Relaxed structures: I4/mmm TiAl3(112) on P4/mmm TiAl(101)

1 cell of TiAl3(112) on 2 of TiAl(101), with [11-1] along [10-1]; the film is strained by +4.0% and −2.3% in the plane and +0.2% along its normal. The learned potential PET-MAD placed the film on the substrate, for up to three pairs of terminations. DFT then relaxed up to 6 Å on each side of the interface, with the rest of the substrate held and the rest of the film rigid, and the same atoms of each slab alone.

The strained slab of I4/mmm TiAl3(112) alone (18 Al and 6 Ti atoms), relaxed in r2SCAN+rVV10:
24
Lattice="0 4.9365 0 -5.6124 0 0 0 0 25.6" pbc="T T F"
Al -2.81 1.44 7.005
Ti -0.004 1.594 7.145
Al -4.266 4.019 7.092
Al -1.354 4.018 7.092
Ti -2.811 3.008 9.333
Al -4.215 0.545 9.356
Al -1.407 0.545 9.356
Al -0.005 3.026 9.398
Al -4.217 1.981 11.66
Al -1.403 1.982 11.658
Al -2.816 4.448 11.655
Ti -0.006 4.45 11.657
Ti -2.813 0.92 13.942
Al -0.01 0.918 13.94
Al -4.21 3.389 13.943
Al -1.411 3.387 13.945
Al -2.81 2.352 16.19
Ti -0.004 2.361 16.234
Al -4.219 4.824 16.228
Al -1.401 4.825 16.229
Al -4.171 1.373 18.49
Al -1.447 1.375 18.494
Ti -2.81 3.779 18.462
Al 0 3.94 18.552
